Relaxed structures from a DFT study of SiHOC(CF3)(CHC(CF3)(O)) adsorbed on Ir(111)

They can include metastable forms and reference structures, such as a clean host or a free molecule. Learned potentials proposed many of the starting structures, and made any amorphous part.

A slab (C5F6H2Ir150O2Si), relaxed in rev-vdW-DF2 with the first 100 atoms held:
166
Lattice="13.643 0 0 -6.8215 11.8152 0 0 0 30" pbc="T T F"
Ir 1.364 0.788 6
Ir 4.093 0.788 6
Ir 6.821 0.788 6
Ir 9.55 0.788 6
Ir 12.279 0.788 6
Ir 0 3.151 6
Ir 2.729 3.151 6
Ir 5.457 3.151 6
Ir 8.186 3.151 6
Ir 10.914 3.151 6
Ir -1.364 5.514 6
Ir 1.364 5.514 6
Ir 4.093 5.514 6
Ir 6.822 5.514 6
Ir 9.55 5.514 6
Ir -2.729 7.877 6
Ir 0 7.877 6
Ir 2.729 7.877 6
Ir 5.457 7.877 6
Ir 8.186 7.877 6
Ir -4.093 10.24 6
Ir -1.364 10.24 6
Ir 1.364 10.24 6
Ir 4.093 10.24 6
Ir 6.822 10.24 6
Ir 0 0 8.228
Ir 2.729 0 8.228
Ir 5.457 0 8.228
Ir 8.186 0 8.228
Ir 10.914 0 8.228
Ir -1.364 2.363 8.228
Ir 1.364 2.363 8.228
Ir 4.093 2.363 8.228
Ir 6.822 2.363 8.228
Ir 9.55 2.363 8.228
Ir -2.729 4.726 8.228
Ir 0 4.726 8.228
Ir 2.729 4.726 8.228
Ir 5.457 4.726 8.228
Ir 8.186 4.726 8.228
Ir -4.093 7.089 8.228
Ir -1.364 7.089 8.228
Ir 1.364 7.089 8.228
Ir 4.093 7.089 8.228
Ir 6.821 7.089 8.228
Ir -5.457 9.452 8.228
Ir -2.729 9.452 8.228
Ir 0 9.452 8.228
Ir 2.729 9.452 8.228
Ir 5.457 9.452 8.228
Ir 0 1.575 10.456
Ir 2.729 1.575 10.456
Ir 5.457 1.575 10.456
Ir 8.186 1.575 10.456
Ir 10.914 1.575 10.456
Ir -1.364 3.938 10.456
Ir 1.364 3.938 10.456
Ir 4.093 3.938 10.456
Ir 6.822 3.938 10.456
Ir 9.55 3.938 10.456
Ir -2.729 6.301 10.456
Ir 0 6.301 10.456
Ir 2.729 6.301 10.456
Ir 5.457 6.301 10.456
Ir 8.186 6.301 10.456
Ir -4.093 8.665 10.456
Ir -1.364 8.665 10.456
Ir 1.364 8.665 10.456
Ir 4.093 8.665 10.456
Ir 6.821 8.665 10.456
Ir -5.457 11.027 10.456
Ir -2.729 11.027 10.456
Ir 0 11.027 10.456
Ir 2.729 11.027 10.456
Ir 5.457 11.027 10.456
Ir 1.364 0.788 12.684
Ir 4.093 0.788 12.684
Ir 6.821 0.788 12.684
Ir 9.55 0.788 12.684
Ir 12.279 0.788 12.684
Ir 0 3.151 12.684
Ir 2.729 3.151 12.684
Ir 5.457 3.151 12.684
Ir 8.186 3.151 12.684
Ir 10.914 3.151 12.684
Ir -1.364 5.514 12.684
Ir 1.364 5.514 12.684
Ir 4.093 5.514 12.684
Ir 6.822 5.514 12.684
Ir 9.55 5.514 12.684
Ir -2.729 7.877 12.684
Ir 0 7.877 12.684
Ir 2.729 7.877 12.684
Ir 5.457 7.877 12.684
Ir 8.186 7.877 12.684
Ir -4.093 10.24 12.684
Ir -1.364 10.24 12.684
Ir 1.364 10.24 12.684
Ir 4.093 10.24 12.684
Ir 6.822 10.24 12.684
Ir 2.73 0.001 14.893
Ir 5.465 0.001 14.892
Ir 8.188 0.002 14.894
Ir 10.913 0.001 14.904
Ir 13.639 0.002 14.897
Ir 1.359 2.369 14.904
Ir 4.097 2.365 14.898
Ir 6.827 2.391 14.933
Ir 9.553 2.372 14.903
Ir 12.277 2.356 14.876
Ir -2.729 4.738 14.931
Ir -0.011 4.732 14.92
Ir 2.726 4.728 14.903
Ir 5.482 4.721 14.933
Ir 8.198 4.735 14.91
Ir -4.089 7.082 14.907
Ir -1.364 7.073 14.929
Ir 1.362 7.08 14.896
Ir 4.095 7.082 14.903
Ir 6.835 7.078 14.916
Ir -2.724 9.445 14.906
Ir -0.001 9.44 14.897
Ir 2.727 9.444 14.901
Ir 5.459 9.445 14.896
Ir 8.186 9.447 14.898
Ir 8.193 1.523 17.069
Ir -0.005 1.569 17.075
Ir 2.728 1.572 17.082
Ir 5.441 1.556 17.081
Ir 10.925 1.562 17.077
Ir -1.365 3.892 17.126
Ir 1.391 3.925 17.095
Ir 4.078 3.935 17.081
Ir 2.732 6.302 17.085
Ir 5.44 6.314 17.081
Ir -4.108 8.714 17.061
Ir -1.346 8.691 17.084
Ir 1.361 8.659 17.085
Ir 4.095 8.665 17.083
Ir 6.808 8.67 17.078
Ir -5.465 11.042 17.076
Ir -2.725 11.044 17.079
Ir 0.003 11.024 17.081
Ir 2.729 11.011 17.084
Ir 5.459 11.018 17.085
Ir 6.819 3.927 17.159
Ir 9.531 3.881 17.156
Ir 0.007 6.321 17.199
Ir 8.213 6.334 17.186
Ir -2.76 6.377 17.186
O 7.381 3.986 19.074
C 8.75 4.234 19.117
Si -0.883 5.11 19.076
C 8.968 5.74 19.169
C -3.261 6.303 19.256
F -4.209 8.515 19.686
H 8.243 6.223 19.848
O -2.268 5.542 19.92
C -3.263 7.605 20.092
F -2.07 8.238 20.074
F 10.604 3.003 20.17
H -0.005 4.644 20.186
F 8.618 2.159 20.296
C 9.297 3.33 20.264
F -3.554 7.325 21.378
F 9.113 3.945 21.458

A slab (C5F6H2Ir150O2Si), relaxed in rev-vdW-DF2 with the first 100 atoms held:
166
Lattice="13.643 0 0 -6.8215 11.8152 0 0 0 30" pbc="T T F"
Ir 1.364 0.788 6
Ir 4.093 0.788 6
Ir 6.821 0.788 6
Ir 9.55 0.788 6
Ir 12.279 0.788 6
Ir 0 3.151 6
Ir 2.729 3.151 6
Ir 5.457 3.151 6
Ir 8.186 3.151 6
Ir 10.914 3.151 6
Ir -1.364 5.514 6
Ir 1.364 5.514 6
Ir 4.093 5.514 6
Ir 6.822 5.514 6
Ir 9.55 5.514 6
Ir -2.729 7.877 6
Ir 0 7.877 6
Ir 2.729 7.877 6
Ir 5.457 7.877 6
Ir 8.186 7.877 6
Ir -4.093 10.24 6
Ir -1.364 10.24 6
Ir 1.364 10.24 6
Ir 4.093 10.24 6
Ir 6.822 10.24 6
Ir 0 0 8.228
Ir 2.729 0 8.228
Ir 5.457 0 8.228
Ir 8.186 0 8.228
Ir 10.914 0 8.228
Ir -1.364 2.363 8.228
Ir 1.364 2.363 8.228
Ir 4.093 2.363 8.228
Ir 6.822 2.363 8.228
Ir 9.55 2.363 8.228
Ir -2.729 4.726 8.228
Ir 0 4.726 8.228
Ir 2.729 4.726 8.228
Ir 5.457 4.726 8.228
Ir 8.186 4.726 8.228
Ir -4.093 7.089 8.228
Ir -1.364 7.089 8.228
Ir 1.364 7.089 8.228
Ir 4.093 7.089 8.228
Ir 6.821 7.089 8.228
Ir -5.457 9.452 8.228
Ir -2.729 9.452 8.228
Ir 0 9.452 8.228
Ir 2.729 9.452 8.228
Ir 5.457 9.452 8.228
Ir 0 1.575 10.456
Ir 2.729 1.575 10.456
Ir 5.457 1.575 10.456
Ir 8.186 1.575 10.456
Ir 10.914 1.575 10.456
Ir -1.364 3.938 10.456
Ir 1.364 3.938 10.456
Ir 4.093 3.938 10.456
Ir 6.822 3.938 10.456
Ir 9.55 3.938 10.456
Ir -2.729 6.301 10.456
Ir 0 6.301 10.456
Ir 2.729 6.301 10.456
Ir 5.457 6.301 10.456
Ir 8.186 6.301 10.456
Ir -4.093 8.665 10.456
Ir -1.364 8.665 10.456
Ir 1.364 8.665 10.456
Ir 4.093 8.665 10.456
Ir 6.821 8.665 10.456
Ir -5.457 11.027 10.456
Ir -2.729 11.027 10.456
Ir 0 11.027 10.456
Ir 2.729 11.027 10.456
Ir 5.457 11.027 10.456
Ir 1.364 0.788 12.684
Ir 4.093 0.788 12.684
Ir 6.821 0.788 12.684
Ir 9.55 0.788 12.684
Ir 12.279 0.788 12.684
Ir 0 3.151 12.684
Ir 2.729 3.151 12.684
Ir 5.457 3.151 12.684
Ir 8.186 3.151 12.684
Ir 10.914 3.151 12.684
Ir -1.364 5.514 12.684
Ir 1.364 5.514 12.684
Ir 4.093 5.514 12.684
Ir 6.822 5.514 12.684
Ir 9.55 5.514 12.684
Ir -2.729 7.877 12.684
Ir 0 7.877 12.684
Ir 2.729 7.877 12.684
Ir 5.457 7.877 12.684
Ir 8.186 7.877 12.684
Ir -4.093 10.24 12.684
Ir -1.364 10.24 12.684
Ir 1.364 10.24 12.684
Ir 4.093 10.24 12.684
Ir 6.822 10.24 12.684
Ir 0.003 -0.001 14.904
Ir 2.731 0.004 14.897
Ir -1.359 2.366 14.899
Ir 1.372 2.373 14.906
Ir 4.085 2.353 14.882
Ir 6.818 2.366 14.898
Ir 9.551 2.365 14.895
Ir -2.724 4.726 14.905
Ir 0.005 4.727 14.892
Ir 2.734 4.718 14.91
Ir 5.457 4.745 14.91
Ir 8.181 4.729 14.901
Ir -1.359 7.085 14.898
Ir 1.383 7.076 14.932
Ir 4.101 7.094 14.92
Ir 6.803 7.095 14.942
Ir 9.544 7.086 14.904
Ir 0.007 9.449 14.894
Ir 2.744 9.446 14.923
Ir 5.456 9.442 14.92
Ir 8.17 9.441 14.928
Ir -2.73 9.45 14.894
Ir -1.36 11.812 14.897
Ir 1.367 11.812 14.899
Ir 4.093 11.812 14.891
Ir 2.73 1.545 17.085
Ir -0.002 1.58 17.089
Ir 5.464 1.551 17.076
Ir 8.191 1.576 17.084
Ir 10.908 1.584 17.081
Ir -1.355 3.94 17.085
Ir 4.172 3.859 17.104
Ir 6.841 3.934 17.082
Ir 9.558 3.936 17.086
Ir -2.74 6.302 17.087
Ir -0.032 6.309 17.08
Ir 2.683 6.342 17.091
Ir 8.198 6.281 17.086
Ir -4.065 8.662 17.08
Ir -1.368 8.669 17.084
Ir 1.339 8.681 17.077
Ir 6.855 8.668 17.138
Ir -5.448 11.041 17.076
Ir -2.724 11.021 17.081
Ir 0.001 11.026 17.083
Ir 2.717 11.054 17.082
Ir 5.455 11.08 17.064
Ir 1.33 3.934 17.198
Ir 5.425 6.272 17.211
Ir 4.089 8.704 17.198
Si 2.86 4.304 18.963
O 3.253 6.013 19.233
C 4.616 6.571 19.153
O 6.626 8.933 19.218
C 4.355 8.07 19.272
C 5.414 8.986 19.599
H 3.434 8.272 19.832
H 2.723 3.741 20.336
F 5.388 4.633 20.347
C 5.395 5.991 20.349
F 6.678 6.394 20.367
F 5.874 11.19 20.418
C 5.118 10.1 20.633
F 3.82 10.472 20.623
F 4.826 6.382 21.522
F 5.406 9.623 21.868

A slab (C5F6H2Ir150O2Si), relaxed in rev-vdW-DF2 with the first 100 atoms held:
166
Lattice="13.643 0 0 -6.8215 11.8152 0 0 0 30" pbc="T T F"
Ir 1.364 0.788 6
Ir 4.093 0.788 6
Ir 6.821 0.788 6
Ir 9.55 0.788 6
Ir 12.279 0.788 6
Ir 0 3.151 6
Ir 2.729 3.151 6
Ir 5.457 3.151 6
Ir 8.186 3.151 6
Ir 10.914 3.151 6
Ir -1.364 5.514 6
Ir 1.364 5.514 6
Ir 4.093 5.514 6
Ir 6.822 5.514 6
Ir 9.55 5.514 6
Ir -2.729 7.877 6
Ir 0 7.877 6
Ir 2.729 7.877 6
Ir 5.457 7.877 6
Ir 8.186 7.877 6
Ir -4.093 10.24 6
Ir -1.364 10.24 6
Ir 1.364 10.24 6
Ir 4.093 10.24 6
Ir 6.822 10.24 6
Ir 0 0 8.228
Ir 2.729 0 8.228
Ir 5.457 0 8.228
Ir 8.186 0 8.228
Ir 10.914 0 8.228
Ir -1.364 2.363 8.228
Ir 1.364 2.363 8.228
Ir 4.093 2.363 8.228
Ir 6.822 2.363 8.228
Ir 9.55 2.363 8.228
Ir -2.729 4.726 8.228
Ir 0 4.726 8.228
Ir 2.729 4.726 8.228
Ir 5.457 4.726 8.228
Ir 8.186 4.726 8.228
Ir -4.093 7.089 8.228
Ir -1.364 7.089 8.228
Ir 1.364 7.089 8.228
Ir 4.093 7.089 8.228
Ir 6.821 7.089 8.228
Ir -5.457 9.452 8.228
Ir -2.729 9.452 8.228
Ir 0 9.452 8.228
Ir 2.729 9.452 8.228
Ir 5.457 9.452 8.228
Ir 0 1.575 10.456
Ir 2.729 1.575 10.456
Ir 5.457 1.575 10.456
Ir 8.186 1.575 10.456
Ir 10.914 1.575 10.456
Ir -1.364 3.938 10.456
Ir 1.364 3.938 10.456
Ir 4.093 3.938 10.456
Ir 6.822 3.938 10.456
Ir 9.55 3.938 10.456
Ir -2.729 6.301 10.456
Ir 0 6.301 10.456
Ir 2.729 6.301 10.456
Ir 5.457 6.301 10.456
Ir 8.186 6.301 10.456
Ir -4.093 8.665 10.456
Ir -1.364 8.665 10.456
Ir 1.364 8.665 10.456
Ir 4.093 8.665 10.456
Ir 6.821 8.665 10.456
Ir -5.457 11.027 10.456
Ir -2.729 11.027 10.456
Ir 0 11.027 10.456
Ir 2.729 11.027 10.456
Ir 5.457 11.027 10.456
Ir 1.364 0.788 12.684
Ir 4.093 0.788 12.684
Ir 6.821 0.788 12.684
Ir 9.55 0.788 12.684
Ir 12.279 0.788 12.684
Ir 0 3.151 12.684
Ir 2.729 3.151 12.684
Ir 5.457 3.151 12.684
Ir 8.186 3.151 12.684
Ir 10.914 3.151 12.684
Ir -1.364 5.514 12.684
Ir 1.364 5.514 12.684
Ir 4.093 5.514 12.684
Ir 6.822 5.514 12.684
Ir 9.55 5.514 12.684
Ir -2.729 7.877 12.684
Ir 0 7.877 12.684
Ir 2.729 7.877 12.684
Ir 5.457 7.877 12.684
Ir 8.186 7.877 12.684
Ir -4.093 10.24 12.684
Ir -1.364 10.24 12.684
Ir 1.364 10.24 12.684
Ir 4.093 10.24 12.684
Ir 6.822 10.24 12.684
Ir 0.004 0.001 14.89
Ir 5.457 -0.001 14.899
Ir 8.182 0.003 14.897
Ir 10.914 0.001 14.893
Ir -1.364 2.366 14.896
Ir 1.371 2.368 14.899
Ir 4.099 2.377 14.919
Ir 6.821 2.356 14.878
Ir 9.545 2.369 14.906
Ir 0.005 4.732 14.892
Ir 2.744 4.735 14.931
Ir 8.175 4.733 14.916
Ir 10.907 4.73 14.904
Ir -1.364 7.087 14.909
Ir 1.383 7.076 14.932
Ir 4.09 7.081 14.92
Ir 6.824 7.073 14.923
Ir 9.547 7.082 14.899
Ir -2.728 9.444 14.901
Ir 0.001 9.445 14.899
Ir 2.728 9.446 14.9
Ir 5.463 9.447 14.899
Ir 8.188 9.444 14.896
Ir -4.088 11.812 14.889
Ir 5.455 4.739 14.952
Ir 2.719 1.549 17.069
Ir 5.473 1.548 17.075
Ir -0.001 1.575 17.08
Ir 8.183 1.573 17.078
Ir 10.915 1.572 17.078
Ir -1.367 3.939 17.083
Ir 1.322 3.928 17.069
Ir 4.094 3.886 17.132
Ir 6.832 3.889 17.134
Ir 9.575 3.929 17.092
Ir -2.728 6.302 17.087
Ir -0.019 6.299 17.088
Ir -4.094 8.664 17.086
Ir -1.366 8.667 17.085
Ir 1.352 8.675 17.084
Ir 4.07 8.726 17.055
Ir 6.848 8.7 17.072
Ir -5.454 11.035 17.079
Ir -2.732 11.022 17.083
Ir 0 11.018 17.085
Ir 2.718 11.043 17.079
Ir 5.46 11.05 17.072
Ir 2.73 6.295 17.239
Ir 8.191 6.318 17.207
Ir 5.43 6.41 17.186
Si 7.262 5.116 19.081
O 3.736 3.814 19.226
C 3.498 6.197 19.316
C 5.01 6.507 19.254
C 3.171 4.844 19.684
F 4.387 8.821 19.717
O 5.871 5.59 19.914
H 2.921 6.937 19.88
F 6.495 8.278 19.988
C 5.232 7.803 20.076
H 8.115 4.643 20.208
F 1.552 3.391 20.675
C 2.134 4.592 20.801
F 1.17 5.54 20.795
F 4.985 7.566 21.382
F 2.762 4.641 21.999

A slab (C5F6H2Ir150O2Si), relaxed in rev-vdW-DF2 with the first 100 atoms held:
166
Lattice="13.643 0 0 -6.8215 11.8152 0 0 0 30" pbc="T T F"
Ir 1.364 0.788 6
Ir 4.093 0.788 6
Ir 6.821 0.788 6
Ir 9.55 0.788 6
Ir 12.279 0.788 6
Ir 0 3.151 6
Ir 2.729 3.151 6
Ir 5.457 3.151 6
Ir 8.186 3.151 6
Ir 10.914 3.151 6
Ir -1.364 5.514 6
Ir 1.364 5.514 6
Ir 4.093 5.514 6
Ir 6.822 5.514 6
Ir 9.55 5.514 6
Ir -2.729 7.877 6
Ir 0 7.877 6
Ir 2.729 7.877 6
Ir 5.457 7.877 6
Ir 8.186 7.877 6
Ir -4.093 10.24 6
Ir -1.364 10.24 6
Ir 1.364 10.24 6
Ir 4.093 10.24 6
Ir 6.822 10.24 6
Ir 0 0 8.228
Ir 2.729 0 8.228
Ir 5.457 0 8.228
Ir 8.186 0 8.228
Ir 10.914 0 8.228
Ir -1.364 2.363 8.228
Ir 1.364 2.363 8.228
Ir 4.093 2.363 8.228
Ir 6.822 2.363 8.228
Ir 9.55 2.363 8.228
Ir -2.729 4.726 8.228
Ir 0 4.726 8.228
Ir 2.729 4.726 8.228
Ir 5.457 4.726 8.228
Ir 8.186 4.726 8.228
Ir -4.093 7.089 8.228
Ir -1.364 7.089 8.228
Ir 1.364 7.089 8.228
Ir 4.093 7.089 8.228
Ir 6.821 7.089 8.228
Ir -5.457 9.452 8.228
Ir -2.729 9.452 8.228
Ir 0 9.452 8.228
Ir 2.729 9.452 8.228
Ir 5.457 9.452 8.228
Ir 0 1.575 10.456
Ir 2.729 1.575 10.456
Ir 5.457 1.575 10.456
Ir 8.186 1.575 10.456
Ir 10.914 1.575 10.456
Ir -1.364 3.938 10.456
Ir 1.364 3.938 10.456
Ir 4.093 3.938 10.456
Ir 6.822 3.938 10.456
Ir 9.55 3.938 10.456
Ir -2.729 6.301 10.456
Ir 0 6.301 10.456
Ir 2.729 6.301 10.456
Ir 5.457 6.301 10.456
Ir 8.186 6.301 10.456
Ir -4.093 8.665 10.456
Ir -1.364 8.665 10.456
Ir 1.364 8.665 10.456
Ir 4.093 8.665 10.456
Ir 6.821 8.665 10.456
Ir -5.457 11.027 10.456
Ir -2.729 11.027 10.456
Ir 0 11.027 10.456
Ir 2.729 11.027 10.456
Ir 5.457 11.027 10.456
Ir 1.364 0.788 12.684
Ir 4.093 0.788 12.684
Ir 6.821 0.788 12.684
Ir 9.55 0.788 12.684
Ir 12.279 0.788 12.684
Ir 0 3.151 12.684
Ir 2.729 3.151 12.684
Ir 5.457 3.151 12.684
Ir 8.186 3.151 12.684
Ir 10.914 3.151 12.684
Ir -1.364 5.514 12.684
Ir 1.364 5.514 12.684
Ir 4.093 5.514 12.684
Ir 6.822 5.514 12.684
Ir 9.55 5.514 12.684
Ir -2.729 7.877 12.684
Ir 0 7.877 12.684
Ir 2.729 7.877 12.684
Ir 5.457 7.877 12.684
Ir 8.186 7.877 12.684
Ir -4.093 10.24 12.684
Ir -1.364 10.24 12.684
Ir 1.364 10.24 12.684
Ir 4.093 10.24 12.684
Ir 6.822 10.24 12.684
Ir -1.358 2.358 14.899
Ir 1.366 2.355 14.896
Ir 4.093 2.355 14.901
Ir 6.822 2.356 14.899
Ir 9.55 2.357 14.9
Ir -2.729 4.727 14.893
Ir 0.004 4.727 14.89
Ir 2.734 4.722 14.889
Ir 5.457 4.726 14.899
Ir 8.182 4.729 14.897
Ir -1.364 7.092 14.896
Ir 1.371 7.094 14.899
Ir 4.099 7.103 14.919
Ir 6.821 7.082 14.878
Ir 9.545 7.095 14.906
Ir -2.737 9.456 14.904
Ir 0.005 9.458 14.892
Ir 2.743 9.461 14.931
Ir 8.175 9.459 14.916
Ir -4.096 11.808 14.899
Ir -1.364 11.813 14.909
Ir 1.383 11.802 14.932
Ir 4.09 11.807 14.92
Ir 6.823 11.799 14.923
Ir 5.455 9.465 14.952
Ir 0.026 1.611 17.072
Ir 2.727 1.575 17.086
Ir 5.455 1.578 17.085
Ir 8.174 1.586 17.084
Ir 10.892 1.637 17.055
Ir 1.367 3.946 17.079
Ir 4.089 3.932 17.083
Ir 6.822 3.929 17.085
Ir -1.361 3.961 17.072
Ir 9.54 3.954 17.079
Ir -2.728 6.298 17.078
Ir -0.001 6.301 17.08
Ir 2.719 6.276 17.069
Ir 5.473 6.274 17.075
Ir 8.183 6.3 17.078
Ir 4.093 8.612 17.132
Ir 6.831 8.615 17.134
Ir -4.068 8.655 17.092
Ir -1.367 8.665 17.083
Ir 1.322 8.654 17.068
Ir -2.728 11.028 17.087
Ir -0.019 11.025 17.088
Ir -5.453 11.044 17.207
Ir 2.73 11.021 17.238
Ir 5.43 11.136 17.186
Si 7.261 9.842 19.081
O 3.736 8.54 19.227
C 3.497 10.923 19.315
C 5.009 11.233 19.254
F 11.207 1.731 19.716
C 3.17 9.57 19.684
O 5.87 10.316 19.914
H 2.921 11.664 19.88
F -0.328 1.189 19.988
C 12.052 0.714 20.075
H 8.114 9.369 20.208
F 1.564 8.111 20.688
C 2.13 9.321 20.8
F 1.155 10.256 20.775
F 11.805 0.477 21.382
F 2.752 9.396 22.001
